Relaxed point defects in ZrGe2O6 (C2/c)

Each is one defect in a periodic cell, named by the atoms that it adds and removes. Nearby atoms may have rearranged, and its site needn't be the most stable one. Unless it was free, the lattice is the bulk crystal's, which may come from another functional.

O in place of one Zr atom (Ge16O49Zr7, charge -6), loosely relaxed in r2SCAN:
72
Lattice="-10.2395 0 0.0645 -1.8462 9.3567 5.3498 1.8462 9.3567 -5.3498" pbc="T T T"
O -4.662 9.429 -5.045
O -7.378 8.565 -4.589
Ge -1.682 8.606 -4.037
Ge -5.785 8.669 -3.894
O -5.169 7.001 -3.842
O -0.083 8.567 -3.364
O -6.358 11.247 -3.264
O -2.829 9.35 -2.899
O -0.554 4.775 -2.459
O -0.534 13.34 -2.494
O -5.671 9.079 -2.189
O -3.307 5.342 -1.957
O -3.136 14.541 -1.973
O -8.434 9.91 -1.722
Ge -6.751 10.388 -1.531
O -3.249 11.698 -1.451
Ge -1.412 14.518 -1.514
Zr -9.734 8.443 -1.394
Zr -4.714 13.04 -1.368
O -0.757 16.138 -1.393
Ge -1.658 5.587 -1.304
O -8.562 6.832 -1.259
Ge -2.66 10.059 -1.304
Ge -7.647 14.982 -1.317
O -6.18 2.427 -1.177
Zr -4.641 3.711 -1.237
Ge -7.899 5.218 -1.165
O -1.213 7.243 -1.107
O -6.286 11.983 -0.842
O -6.19 5.286 -0.701
O -0.976 9.993 -0.714
O -5.996 14.731 -0.668
O -8.766 14.179 -0.17
O -8.744 4.059 -0.141
O -3.687 9.275 -0.137
O -6.57 9.62 0.185
O -1.361 13.934 0.166
O -1.61 4.822 0.254
O -4.302 4.214 0.627
O -2.774 1.896 0.703
O -4.141 13.483 0.695
O -9.318 8.808 0.774
Ge -1.921 3.347 1.225
O -9.233 11.654 1.175
O -4.079 16.283 1.227
Zr -5.592 5.633 1.347
O -4.088 6.971 1.331
Ge -7.579 8.701 1.253
Zr -0.473 10.31 1.341
Ge -2.503 13.284 1.345
O -10.534 2.699 1.406
O -7.049 7.043 1.407
Ge -8.676 13.302 1.358
Zr -5.59 15.057 1.366
Ge -3.579 8.636 1.513
O -1.976 11.629 1.549
Ge -8.904 3.462 1.57
O -1.841 8.778 1.97
O -7.042 13.513 2.01
O -7.042 4.243 2.09
O -9.597 4.872 2.477
O -9.823 13.994 2.509
O -4.611 9.508 2.598
O -7.498 9.344 2.902
O -10.228 10.002 3.457
O -4.985 11.896 3.598
O -9.931 7.286 3.852
Zr -1.432 8.414 4.145
Ge -8.549 10.123 4.056
Ge -4.419 10.354 4.286
O -2.733 9.881 4.45
O -5.532 9.113 4.991

O in place of one Zr atom (Ge16O49Zr7, charge -1, atomic moments summing to 0.9 μB), loosely relaxed in r2SCAN:
72
Lattice="-10.2395 0 0.0645 -1.8462 9.3567 5.3498 1.8462 9.3567 -5.3498" pbc="T T T"
O -4.71 9.451 -5.005
O -7.443 8.652 -4.524
Ge -1.651 8.588 -4.076
O 0.173 11.64 -3.966
Ge -5.817 8.586 -3.928
O -5.207 6.943 -3.758
O -0.035 8.649 -3.426
O -8.876 11.838 -3.198
O -2.776 9.374 -2.96
O -0.525 4.473 -2.387
O -5.634 9.405 -2.382
O -0.533 13.819 -2.343
O -3.236 5.257 -1.956
O -3.247 14.539 -1.962
O -8.454 10.042 -1.667
O -8.143 7.155 -1.451
Zr 0.501 8.405 -1.531
Zr -4.644 3.597 -1.385
Ge -1.562 5.452 -1.36
O -3.218 11.675 -1.409
O -6.128 2.331 -1.258
Ge -7.669 5.492 -1.323
O -1.011 7.084 -1.265
Ge -2.634 10.017 -1.34
Zr -4.685 12.976 -1.275
Ge -1.598 14.773 -1.283
Ge -6.752 10.134 -1.247
Ge -7.708 14.973 -1.227
O -1.063 16.415 -1.202
O -6.255 11.812 -1.119
O -6.027 5.2 -0.665
O -0.957 9.89 -0.741
O -6.041 14.64 -0.659
O -3.677 9.096 -0.271
O -8.796 4.657 -0.234
O -8.803 14.051 -0.193
O -1.41 4.823 0.289
O -6.528 9.356 0.314
O -1.452 14.018 0.285
O -4.149 3.95 0.717
O -9.312 8.705 0.729
O -4.193 13.396 0.733
O -4.05 16.28 1.108
O -9.614 2.462 1.235
O -9.217 11.588 1.219
Ge -2.503 3.987 1.343
O -4.003 6.794 1.262
Zr -0.459 10.246 1.317
Ge -8.658 13.233 1.348
Ge -8.712 4.098 1.409
Zr -5.566 5.618 1.362
O -7.113 6.828 1.441
Ge -7.666 8.499 1.353
Ge -3.477 8.481 1.366
O -2.034 11.478 1.412
Ge -2.536 13.141 1.361
Zr -5.56 15.06 1.367
O -7.044 4.017 2.005
O -1.822 8.674 1.961
O -6.987 13.421 1.975
O -4.659 9.289 2.392
O -9.751 4.954 2.494
O -9.717 14.053 2.488
O -7.491 9.121 2.984
O -10.218 9.948 3.428
O -4.937 11.783 3.784
Ge -4.389 10.113 3.932
O -10.004 7.268 4.001
Ge -8.551 10.026 4.051
Zr -1.455 8.465 4.201
O -2.729 9.994 4.385
O -5.524 9.429 5.099

O in place of one Zr atom (Ge16O49Zr7, charge -3, atomic moments summing to 0.8 μB), loosely relaxed in r2SCAN:
72
Lattice="-10.2395 0 0.0645 -1.8462 9.3567 5.3498 1.8462 9.3567 -5.3498" pbc="T T T"
O -4.741 9.508 -4.919
O -7.419 8.482 -4.558
Ge -1.694 8.59 -4.003
O -6.955 11.521 -4.022
Ge -5.832 8.568 -3.881
O -5.176 6.936 -3.811
O -0.082 8.588 -3.357
O -2.837 9.266 -2.817
O -0.523 4.691 -2.455
O -0.571 13.441 -2.51
O -5.689 9.192 -2.247
O -3.269 5.327 -1.977
O -3.155 14.55 -1.996
O -8.439 10.03 -1.624
Zr 0.482 8.499 -1.468
O -3.11 11.752 -1.491
Zr -4.726 3.724 -1.376
O -8.245 7.174 -1.36
Ge -1.442 14.545 -1.44
O -0.828 16.163 -1.358
Ge -7.736 5.529 -1.316
Ge -1.607 5.502 -1.303
Ge -2.643 10.072 -1.277
Zr -4.617 13.001 -1.32
Ge -7.685 14.893 -1.346
O -6.203 2.418 -1.168
Ge -6.77 10.105 -1.188
O -6.105 11.742 -1.163
O -1.053 7.123 -1.096
O -6.081 5.349 -0.683
O -0.976 9.95 -0.664
O -6.03 14.61 -0.709
O -8.784 4.555 -0.265
O -8.801 14.024 -0.275
O -3.755 9.427 -0.092
O -1.497 4.66 0.24
O -1.373 13.91 0.2
O -6.55 9.44 0.442
O -4.23 4.194 0.635
O -4.155 13.413 0.701
O -9.351 8.755 0.825
O -2.489 1.893 0.861
O -10.143 2.036 1.062
Ge -2.591 3.596 1.141
O -4.059 16.266 1.162
O -9.251 11.646 1.295
Ge -8.702 13.295 1.318
Zr -5.553 15.043 1.336
Ge -8.557 3.983 1.366
Zr -5.526 5.761 1.368
O -4.181 7.145 1.356
Ge -7.699 8.55 1.438
Zr -0.486 10.28 1.398
Ge -2.504 13.219 1.36
O -7.189 6.867 1.514
O -2.02 11.559 1.536
Ge -3.618 8.819 1.569
O -7.031 13.462 1.942
O -6.914 4.123 2.002
O -1.878 8.777 1.994
O -9.728 14.203 2.425
O -9.715 4.666 2.469
O -4.635 9.687 2.656
O -7.536 9.184 3.065
O -10.232 9.951 3.501
O -9.961 7.189 3.812
O -5.017 11.953 3.811
Ge -8.575 10.098 4.139
Zr -1.441 8.379 4.161
Ge -4.383 10.384 4.405
O -2.724 9.844 4.471
O -5.586 9.245 5.087

O in place of one Zr atom (Ge16O49Zr7, charge -5, atomic moments summing to 0.8 μB), loosely relaxed in r2SCAN:
72
Lattice="-10.2395 0 0.0645 -1.8462 9.3567 5.3498 1.8462 9.3567 -5.3498" pbc="T T T"
O -4.652 9.31 -4.994
O -7.445 8.55 -4.562
O -6.263 11.379 -4.097
Ge -1.75 8.651 -4.011
Ge -5.844 8.575 -3.903
O -5.258 6.91 -3.791
O -0.142 8.623 -3.339
O -2.864 9.375 -2.829
O -0.554 4.74 -2.468
O -0.485 13.27 -2.471
O -5.702 9.148 -2.248
O -3.291 5.329 -1.952
O -3.111 14.517 -2.012
O -8.438 10.004 -1.638
Zr 0.458 8.493 -1.46
Ge -1.386 14.456 -1.519
O -8.362 7.099 -1.378
O -3.137 11.798 -1.428
Zr -4.672 13.054 -1.37
O -0.743 16.079 -1.434
Ge -7.803 5.456 -1.275
Ge -1.634 5.527 -1.288
Ge -2.658 10.129 -1.26
Ge -7.647 14.983 -1.326
O -6.164 2.371 -1.174
Zr -4.656 3.688 -1.244
Ge -6.765 10.107 -1.205
O -1.111 7.163 -1.085
O -6.128 11.746 -1.12
O -6.117 5.367 -0.759
O -0.989 9.987 -0.658
O -6.011 14.65 -0.66
O -8.811 4.463 -0.242
O -8.752 14.082 -0.247
O -3.755 9.426 -0.092
O -1.369 13.911 0.17
O -1.702 4.809 0.295
O -6.546 9.397 0.4
O -4.396 4.14 0.644
O -4.159 13.474 0.694
O -2.649 1.885 0.751
O -9.359 8.781 0.812
O -9.27 11.676 1.244
O -4.145 16.329 1.235
Ge -1.795 3.319 1.266
Zr -5.548 5.633 1.317
O -4.167 7.048 1.264
Ge -8.685 13.324 1.344
Ge -2.517 13.253 1.339
O -10.36 2.772 1.371
Ge -8.809 3.72 1.386
Ge -7.698 8.515 1.409
Zr -0.487 10.311 1.404
Zr -5.597 15.042 1.39
O -7.193 6.858 1.47
Ge -3.625 8.703 1.528
O -2.017 11.597 1.567
O -1.882 8.773 1.979
O -7.037 13.463 1.988
O -7.058 4.161 2.059
O -9.59 4.987 2.418
O -9.785 14.161 2.435
O -4.645 9.507 2.665
O -7.551 9.203 3.012
O -10.238 9.972 3.498
O -4.961 11.912 3.636
O -9.918 7.295 3.929
Zr -1.46 8.382 4.147
Ge -8.571 10.076 4.14
Ge -4.408 10.371 4.34
O -2.737 9.845 4.476
O -5.6 9.207 5.04

O in place of one Ge atom (Ge15O49Zr8, charge +2), loosely relaxed in r2SCAN:
72
Lattice="-10.2395 0 0.0645 -1.8462 9.3567 5.3498 1.8462 9.3567 -5.3498" pbc="T T T"
O -7.337 8.941 -4.72
Ge -1.692 8.713 -4.092
Zr 1.36 10.342 -4.102
O -2.255 7.065 -3.985
Ge -5.706 8.651 -4.014
O -5.326 6.981 -3.667
O 0.009 8.9 -3.473
O -2.634 9.789 -3.065
O -5.533 9.695 -2.619
O -7.822 13.376 -2.564
O -0.606 13.792 -2.256
O -0.367 4.792 -2.128
O -8.279 9.942 -2.039
O -3.256 5.315 -1.839
O -3.316 14.59 -1.849
Ge -7.981 5.285 -1.423
O -8.47 6.955 -1.387
O -1.169 7.34 -1.271
Zr -9.748 8.44 -1.325
Ge -6.634 10.1 -1.306
Ge -2.577 10.118 -1.336
Ge -7.649 14.757 -1.267
Ge -1.643 14.829 -1.273
Zr -4.71 3.609 -1.249
O -6.146 2.299 -1.149
O -9.593 4.31 -1.082
Ge -1.708 5.714 -1.102
O -3.133 11.759 -1.117
Zr -4.671 12.974 -1.053
O -6.201 11.722 -0.83
O -0.901 10.015 -0.708
O -6.479 4.989 -0.511
O -6.04 14.649 -0.538
O -3.588 8.996 -0.425
O -8.787 13.947 -0.233
O -6.499 8.967 0.02
O -6.39 18.44 0.093
O -1.465 14.342 0.413
O -1.535 5.141 0.529
O -9.269 8.792 0.674
O -4.227 4.109 0.751
O -4.1 13.548 0.988
O -8.967 2.669 1.182
O -9.052 11.533 1.227
O -1.798 2.413 1.294
O -4.258 6.915 1.342
Ge -7.618 8.475 1.288
Ge -3.55 8.518 1.274
Ge -8.56 13.197 1.336
Ge -2.568 3.988 1.407
Zr -10.644 10.375 1.379
Zr -5.773 5.594 1.468
Ge -2.405 13.321 1.463
Zr -5.596 15.15 1.501
O -7.329 6.787 1.609
O -8.796 3.856 1.668
O -1.824 11.721 1.7
O -1.87 8.753 1.913
O -6.962 13.487 2.082
O -4.496 9.669 2.223
O -6.973 4.013 2.322
O -9.733 14.081 2.289
O -7.313 9.383 2.746
O -10.102 9.812 3.341
O -10.096 6.964 3.675
Ge -4.392 10.173 3.895
O -4.961 11.831 3.95
Zr -11.578 8.307 3.961
Ge -8.424 9.988 3.954
O -2.887 7.113 4.066
O -2.735 9.953 4.576
O -5.445 9.207 4.932

O in place of one Ge atom (Ge15O49Zr8, charge -2), loosely relaxed in r2SCAN:
72
Lattice="-10.2395 0 0.0645 -1.8462 9.3567 5.3498 1.8462 9.3567 -5.3498" pbc="T T T"
O -4.702 9.49 -4.987
O -7.55 8.496 -4.638
Ge -1.69 8.691 -3.984
Ge -5.912 8.793 -3.873
Zr -8.728 10.282 -3.91
O -6.808 10.561 -3.5
O -0.01 8.859 -3.368
O -2.759 9.551 -2.881
O -0.543 4.817 -2.446
O -0.488 14.029 -2.44
O -3.362 5.392 -2.075
O -5.736 8.762 -2.099
O -8.501 9.897 -1.78
O -3.249 14.733 -1.835
Ge -1.72 5.68 -1.459
Ge -7.716 14.724 -1.519
Zr -4.614 3.718 -1.376
O -1.304 7.374 -1.42
Ge -6.72 10.083 -1.407
Zr -4.636 12.977 -1.385
O -8.51 6.889 -1.262
Zr 0.43 8.373 -1.267
O -3.005 11.822 -1.252
Ge -1.579 14.841 -1.311
Ge -2.599 10.136 -1.236
O -1.083 16.51 -1.196
Ge -7.862 5.266 -1.137
O -6.113 11.693 -1.077
O -6.083 14.594 -0.825
O -6.162 5.133 -0.626
O -0.937 9.971 -0.607
O -8.778 13.981 -0.288
O -3.702 9.272 -0.184
O -9.093 4.314 -0.088
O -1.537 5.171 0.201
O -6.68 9.447 0.296
O -1.354 14.077 0.259
O -4.057 4.096 0.633
O -4.175 13.552 0.719
O -9.371 8.717 0.833
O -4.076 16.404 1.133
O -9.17 11.617 1.214
Zr -5.665 15.172 1.208
O -1.569 2.501 1.335
O -8.889 4.017 1.274
Ge -2.373 4.058 1.264
O -4.053 6.875 1.306
Ge -8.681 13.29 1.339
Ge -2.533 13.34 1.349
O -7.092 16.446 1.304
Zr -5.625 5.542 1.437
O -7.156 6.822 1.444
Ge -7.661 8.5 1.37
Ge -3.557 8.533 1.402
Zr -10.714 10.41 1.465
O -1.964 11.698 1.612
O -1.885 8.812 1.992
O -7.027 13.554 1.951
O -6.545 3.916 2.058
O -9.837 4.869 2.093
O -4.608 9.424 2.506
O -9.789 13.945 2.577
O -7.513 9.059 3.033
O -10.183 9.95 3.473
O -10.138 7.009 3.705
O -4.835 11.921 3.806
Ge -4.354 10.249 4.033
O -7.865 11.704 4.004
Zr -11.58 8.296 4.061
Ge -8.49 10.074 4.079
O -2.701 9.987 4.652
O -5.498 9.589 5.204

O in place of one Ge atom (Ge15O49Zr8, charge +1, atomic moments summing to 0.9 μB), loosely relaxed in r2SCAN:
72
Lattice="-10.2395 0 0.0645 -1.8462 9.3567 5.3498 1.8462 9.3567 -5.3498" pbc="T T T"
O -7.332 8.943 -4.696
Ge -1.696 8.711 -4.073
Zr 1.343 10.358 -4.083
Ge -5.698 8.643 -3.999
O -5.302 6.968 -3.701
O 0 8.882 -3.451
O -2.654 9.75 -3.026
O -5.529 9.665 -2.59
O -8.035 13.397 -2.605
O -0.599 13.884 -2.274
O -0.354 4.791 -2.167
O -8.282 9.933 -2.024
O -3.249 5.318 -1.878
O -3.297 14.702 -1.761
Ge -7.962 5.284 -1.416
O -8.47 6.95 -1.364
Zr -4.698 3.642 -1.254
O -1.163 7.323 -1.267
Zr -9.746 8.436 -1.311
Ge -6.633 10.117 -1.29
Ge -2.578 10.122 -1.306
Ge -7.676 14.72 -1.325
O -6.117 2.309 -1.165
Zr -4.656 12.987 -1.201
Ge -1.629 14.883 -1.241
O -1.011 16.516 -1.185
O -9.581 4.3 -1.121
Ge -1.698 5.69 -1.137
O -3.084 11.773 -1.095
O -6.193 11.729 -0.835
O -0.893 10.003 -0.692
O -6.057 14.626 -0.603
O -6.446 5 -0.537
O -3.576 9.001 -0.382
O -8.794 13.958 -0.232
O -6.506 8.961 0.023
O -6.388 18.463 0.109
O -1.409 14.293 0.41
O -1.506 5.085 0.48
O -4.203 4.12 0.732
O -9.264 8.787 0.693
O -4.096 13.557 0.964
O -9.179 2.638 1.154
O -9.062 11.549 1.24
O -1.864 2.389 1.348
Ge -7.609 8.448 1.295
Ge -3.536 8.483 1.31
Ge -8.555 13.212 1.329
O -4.098 16.416 1.329
Ge -2.561 4.004 1.415
O -4.197 6.877 1.387
Zr -10.639 10.369 1.392
Ge -2.415 13.301 1.422
Zr -5.579 15.117 1.434
Zr -5.785 5.522 1.524
O -9.109 3.88 1.559
O -7.333 6.765 1.619
O -1.828 11.707 1.706
O -1.852 8.758 1.943
O -6.949 13.484 2.061
O -6.783 3.961 2.262
O -4.486 9.642 2.254
O -9.698 14.13 2.281
O -7.308 9.366 2.754
O -10.083 9.833 3.358
O -10.097 6.961 3.68
Ge -4.383 10.191 3.91
O -4.948 11.85 3.935
Zr -11.545 8.321 3.99
Ge -8.402 9.998 3.961
O -2.727 9.979 4.593
O -5.45 9.263 4.968

O in place of one Ge atom (Ge15O49Zr8, charge -1, atomic moments summing to 0.9 μB), loosely relaxed in r2SCAN:
72
Lattice="-10.2395 0 0.0645 -1.8462 9.3567 5.3498 1.8462 9.3567 -5.3498" pbc="T T T"
O -4.729 9.462 -4.982
O -7.561 8.47 -4.646
Ge -1.715 8.672 -3.98
Ge -5.93 8.755 -3.871
Zr -8.766 10.213 -3.902
O -6.853 10.563 -3.494
O -0.042 8.807 -3.345
O -2.798 9.5 -2.871
O -0.418 14.009 -2.459
O -0.523 4.826 -2.443
O -5.775 8.755 -2.097
O -3.35 5.352 -2.036
O -3.197 14.66 -1.927
O -8.528 9.873 -1.777
Zr -4.613 3.673 -1.366
Ge -1.707 5.64 -1.416
Ge -6.744 10.108 -1.442
O -3.006 11.854 -1.376
Zr -4.636 13 -1.358
Ge -7.686 14.764 -1.435
O -6.059 2.354 -1.301
O -1.329 7.338 -1.317
Ge -2.614 10.162 -1.261
Ge -1.539 14.792 -1.339
Ge -7.805 5.303 -1.186
O -8.541 6.868 -1.25
Zr 0.392 8.364 -1.243
O -1.087 16.472 -1.228
O -6.109 11.728 -1.149
O -6.057 14.619 -0.777
O -6.134 5.156 -0.639
O -0.962 9.976 -0.614
O -8.761 13.938 -0.296
O -3.75 9.399 -0.168
O -8.952 4.293 -0.022
O -1.476 5.026 0.204
O -1.343 14.057 0.246
O -6.693 9.574 0.294
O -4.092 4.082 0.661
O -4.162 13.547 0.707
O -9.372 8.734 0.835
O -4.018 6.911 1.224
O -9.166 11.597 1.219
O -4.078 16.378 1.155
Ge -2.406 3.987 1.268
O -8.813 4.071 1.339
Ge -8.661 13.255 1.345
Zr -5.657 15.164 1.268
O -7.118 16.406 1.323
O -1.607 2.43 1.358
Zr -5.59 5.645 1.39
O -7.083 6.929 1.382
Ge -7.649 8.592 1.357
Ge -3.565 8.581 1.371
Zr -0.489 10.408 1.398
Ge -2.521 13.347 1.357
O -1.98 11.696 1.598
O -9.553 5.09 2.043
O -1.899 8.823 1.981
O -7.015 13.519 1.965
O -6.74 4.085 2.052
O -4.644 9.38 2.515
O -9.782 13.928 2.569
O -7.523 9.095 3.036
O -10.21 9.946 3.476
O -10.148 7.004 3.678
O -4.839 11.891 3.826
Zr -11.612 8.293 4.048
Ge -4.379 10.21 4.035
Ge -8.524 10.075 4.093
O -2.727 9.944 4.651
O -5.523 9.573 5.215

O in place of one Ge atom (Ge15O49Zr8, charge -3, atomic moments summing to 0.9 μB), loosely relaxed in r2SCAN:
72
Lattice="-10.2395 0 0.0645 -1.8462 9.3567 5.3498 1.8462 9.3567 -5.3498" pbc="T T T"
O -4.656 9.491 -4.978
O -7.487 8.638 -4.652
Ge -1.646 8.744 -3.972
Zr -8.557 10.537 -3.898
Ge -5.855 8.794 -3.844
O 0.03 8.941 -3.361
O -6.607 10.542 -3.352
O -2.738 9.601 -2.873
O -8.048 13.395 -2.825
O -0.587 4.876 -2.484
O -0.526 14.146 -2.435
O -5.718 8.625 -2.057
O -3.366 5.435 -2.044
O -3.302 14.793 -1.857
O -8.427 9.9 -1.805
Ge -7.858 14.497 -1.541
O -2.954 2.651 -1.447
Ge -1.721 5.712 -1.428
O -1.301 7.406 -1.39
Ge -6.635 10.021 -1.385
Zr -4.719 13.027 -1.395
Zr -4.595 3.763 -1.333
Zr 0.438 8.403 -1.314
Ge -2.574 10.26 -1.255
O -2.988 11.943 -1.328
Ge -1.638 14.937 -1.32
Ge -7.922 5.189 -1.196
O -8.64 6.784 -1.167
O -1.125 16.605 -1.175
O -5.967 11.582 -0.966
O -6.184 14.542 -0.767
O -9.191 3.94 -0.56
O -6.249 5.103 -0.616
O -0.91 10.031 -0.628
O -3.658 9.418 -0.158
O -8.87 14.073 -0.128
O -1.455 5.172 0.225
O -6.655 9.382 0.32
O -1.415 14.191 0.252
O -8.876 3.07 0.427
O -4.046 4.221 0.656
O -4.197 13.568 0.708
O -9.382 8.757 0.809
O -4.103 16.471 1.147
Zr -5.668 15.188 1.184
O -1.755 2.451 1.318
Ge -2.347 4.095 1.305
O -4.168 7.033 1.319
O -9.115 11.581 1.293
Ge -2.552 13.385 1.323
O -7.11 16.434 1.251
Zr -5.681 5.601 1.433
Ge -7.696 8.495 1.384
Ge -3.57 8.654 1.423
Ge -8.644 13.268 1.386
O -7.26 6.808 1.471
Zr -10.708 10.416 1.468
O -1.923 11.758 1.564
O -6.689 4.02 2.046
O -1.875 8.845 2.013
O -6.995 13.554 2
O -4.525 9.63 2.537
O -9.803 14.007 2.489
O -7.49 9.062 3.041
O -10.142 9.927 3.472
O -10.217 6.859 3.652
O -7.84 11.719 4.035
Zr -11.518 8.255 4.066
Ge -8.456 10.086 4.088
Ge -4.258 10.347 4.121
O -2.6 10.098 4.708
O -5.445 9.592 5.187

Zr in place of one O atom (Ge16O47Zr9, charge -2), loosely relaxed in r2SCAN:
72
Lattice="-10.2395 0 0.0645 -1.8462 9.3567 5.3498 1.8462 9.3567 -5.3498" pbc="T T T"
O -7.523 8.742 -4.622
Ge -5.779 8.655 -4.113
Zr -8.794 10.357 -4.082
Ge -1.677 8.528 -4.015
O -5.219 7.014 -3.913
O -0.013 8.87 -3.395
O 0.121 11.846 -3.449
O -2.824 9.431 -3.03
O -5.744 9.403 -2.504
O -0.662 4.2 -2.154
O -0.502 13.983 -2.145
O -3.308 14.688 -1.92
O -3.265 5.336 -1.826
O -8.466 10.31 -1.849
O -8.216 7.14 -1.593
O -3.274 11.749 -1.487
Ge -7.663 5.463 -1.41
Zr 0.444 8.326 -1.363
Ge -2.718 10.095 -1.396
Zr -9.24 12.576 -1.379
Ge -1.574 5.358 -1.261
O -0.957 7.004 -1.296
Ge -6.712 10.233 -1.315
O -3.212 2.383 -1.234
Zr -4.665 3.736 -1.177
O -6.345 11.932 -1.205
Zr -4.67 13.161 -1.243
Ge -7.901 14.914 -1.1
O -6.225 2.582 -0.948
Ge -1.706 15.129 -0.891
O -1.078 9.759 -0.795
O -6.053 5.349 -0.622
O -6.135 14.716 -0.63
O -3.802 9.235 -0.317
O -8.801 4.835 -0.188
O -0.23 12.065 -0.118
O -6.727 0.233 0.093
O -6.608 9.486 0.255
O -1.463 4.923 0.453
O -9.318 8.808 0.68
O -4.302 13.467 0.73
O -4.179 4.116 0.895
O -9.166 2.287 1.107
O -4.074 6.949 1.169
Zr -0.562 10.498 1.231
Ge -8.645 3.964 1.33
Ge -3.509 8.594 1.305
Ge -8.455 12.926 1.33
O -3.966 16.205 1.33
Ge -7.687 8.683 1.406
Ge -2.324 13.222 1.378
Zr -5.57 14.982 1.416
Ge -2.537 4.068 1.526
Zr -5.624 5.768 1.454
O -7.133 7.029 1.498
O -2.245 11.374 1.62
O -1.8 8.736 1.781
O -7.014 4.15 1.999
O -8.929 11.277 2.006
O -6.871 13.427 2.171
O -4.623 9.513 2.332
O -9.565 13.991 2.395
O -9.75 4.527 2.6
O -7.543 9.292 3.036
O -10.455 10.081 3.438
O -3.043 7.401 3.749
O -10.043 7.247 3.772
Zr -1.374 8.426 3.849
Ge -8.715 10.408 3.811
Ge -4.508 10.096 3.971
O -2.846 10.059 4.644
O -5.486 9.091 5.033

Zr in place of one O atom (Ge16O47Zr9, charge -1, atomic moments summing to 0.8 μB), loosely relaxed in r2SCAN:
72
Lattice="-10.2395 0 0.0645 -1.8462 9.3567 5.3498 1.8462 9.3567 -5.3498" pbc="T T T"
O -7.479 8.764 -4.598
Zr 1.429 10.323 -4.155
Ge -5.736 8.737 -4.093
Ge -1.664 8.485 -4.004
O -5.13 7.108 -3.879
O -0.02 8.851 -3.37
O 0.135 11.805 -3.428
O -2.837 9.354 -3.013
O -5.694 9.509 -2.49
O -0.513 4.452 -2.414
O -0.443 13.969 -2.201
O -3.219 5.305 -1.859
O -8.485 10.247 -1.863
O -3.288 14.586 -1.906
O -8.195 7.206 -1.539
O -3.454 11.645 -1.463
Ge -7.642 5.527 -1.409
Ge -2.775 10.027 -1.385
Zr -9.09 12.518 -1.383
Ge -1.522 5.358 -1.329
Zr 0.433 8.344 -1.327
Ge -6.744 10.235 -1.311
Zr -4.763 13.135 -1.291
O -3.224 2.369 -1.245
Zr -4.661 3.746 -1.186
O -0.962 7.01 -1.201
O -6.576 11.995 -1.234
Ge -7.904 14.945 -1.124
O -6.263 2.657 -0.954
Ge -1.658 14.838 -0.951
O -1.143 9.731 -0.744
O -6.029 5.396 -0.61
O -6.127 14.707 -0.625
O -3.841 9.116 -0.325
O -8.799 4.851 -0.233
O -0.171 12.01 -0.199
O -6.705 0.319 0.108
O -1.38 4.665 0.295
O -6.597 9.549 0.278
O -9.309 8.866 0.714
O -4.268 13.446 0.701
O -4.148 4.12 0.881
O -9.208 2.301 1.103
Zr -0.564 10.522 1.241
Ge -2.466 13.234 1.227
Ge -8.684 3.98 1.28
O -4.011 6.887 1.306
Ge -3.545 8.569 1.314
Ge -8.477 12.994 1.343
O -3.907 16.147 1.324
Ge -7.669 8.73 1.435
Zr -5.583 15.025 1.415
Ge -2.492 4.015 1.475
Zr -5.62 5.762 1.457
O -7.071 7.088 1.544
O -2.282 11.46 1.512
O -1.876 8.771 1.885
O -7.056 4.167 1.991
O -9.014 11.372 2.051
O -6.863 13.462 2.163
O -4.661 9.446 2.366
O -9.54 14.122 2.367
O -9.77 4.6 2.543
O -7.528 9.41 3.033
O -10.47 10.071 3.452
O -9.987 7.29 3.774
Ge -8.747 10.467 3.824
Zr -1.377 8.389 3.902
Ge -4.556 10.07 3.991
O -2.923 7.171 4.087
O -2.88 9.997 4.644
O -5.519 9.061 5.054

Ge in place of one O atom (Ge17O47Zr8, charge +2), loosely relaxed in r2SCAN:
72
Lattice="-10.2395 0 0.0645 -1.8462 9.3567 5.3498 1.8462 9.3567 -5.3498" pbc="T T T"
O -4.706 9.928 -4.96
O -7.33 8.899 -4.505
Ge -1.651 8.51 -3.983
O -7.331 11.644 -3.954
O -5.006 7.227 -3.885
Ge -5.641 8.853 -3.888
Zr -8.849 10.41 -3.9
O -0.08 11.757 -3.724
O -0.023 8.838 -3.331
O -2.853 9.193 -2.887
O -0.283 4.891 -2.666
O -0.444 14.202 -2.507
O -5.568 9.508 -2.268
O -3.133 5.256 -2.057
O -8.414 9.962 -1.862
O -3.332 14.514 -1.949
Ge -1.724 15.178 -1.645
Ge -1.448 5.495 -1.499
O -8.269 7.084 -1.417
O -3.127 2.398 -1.339
Zr -4.418 3.817 -1.328
Ge -7.709 5.447 -1.318
Zr -9.77 8.358 -1.262
Ge -2.798 9.833 -1.26
O -3.433 11.465 -1.275
Zr -4.719 12.966 -1.258
O -1.099 7.165 -1.228
Ge -6.774 10.259 -1.223
Ge -7.958 14.534 -1.166
O -8.419 16.291 -1.195
O -6.437 11.964 -1.118
Ge 0.187 12.855 -0.999
O -1.194 16.687 -0.999
O -6.026 5.232 -0.69
O -6.15 14.581 -0.654
O -1.095 9.831 -0.635
O -8.718 4.454 -0.29
O -3.689 8.746 -0.179
O -1.283 14.02 -0.154
O -1.281 4.644 0.036
O -6.571 9.582 0.379
O -4.063 4.229 0.687
O -4.063 13.51 0.657
O -9.302 8.779 0.773
O -9.181 11.564 1.077
O -3.874 16.181 1.139
Ge -2.377 4.029 1.239
Ge -2.37 13.394 1.172
Zr -5.567 15.129 1.228
Zr -0.564 10.263 1.336
Ge -8.672 3.954 1.394
Zr -5.687 5.602 1.37
O -7.037 6.985 1.393
Ge -7.633 8.628 1.395
O -1.843 11.744 1.42
Ge -3.519 8.441 1.536
O -3.977 6.751 1.865
O -6.971 4.065 2.001
O -6.866 13.472 1.982
O -1.851 8.743 2.095
Ge -8.48 12.762 2.088
O -9.673 4.979 2.381
O -9.601 14.075 2.414
O -4.584 9.491 2.451
O -7.481 9.194 3.055
O -10.205 9.953 3.432
O -8.052 11.901 3.681
Ge -8.548 10.182 4.026
Ge -4.423 10.085 4.092
Zr -11.542 8.36 4.238
O -2.766 10.012 4.733
O -5.56 9.313 5.173
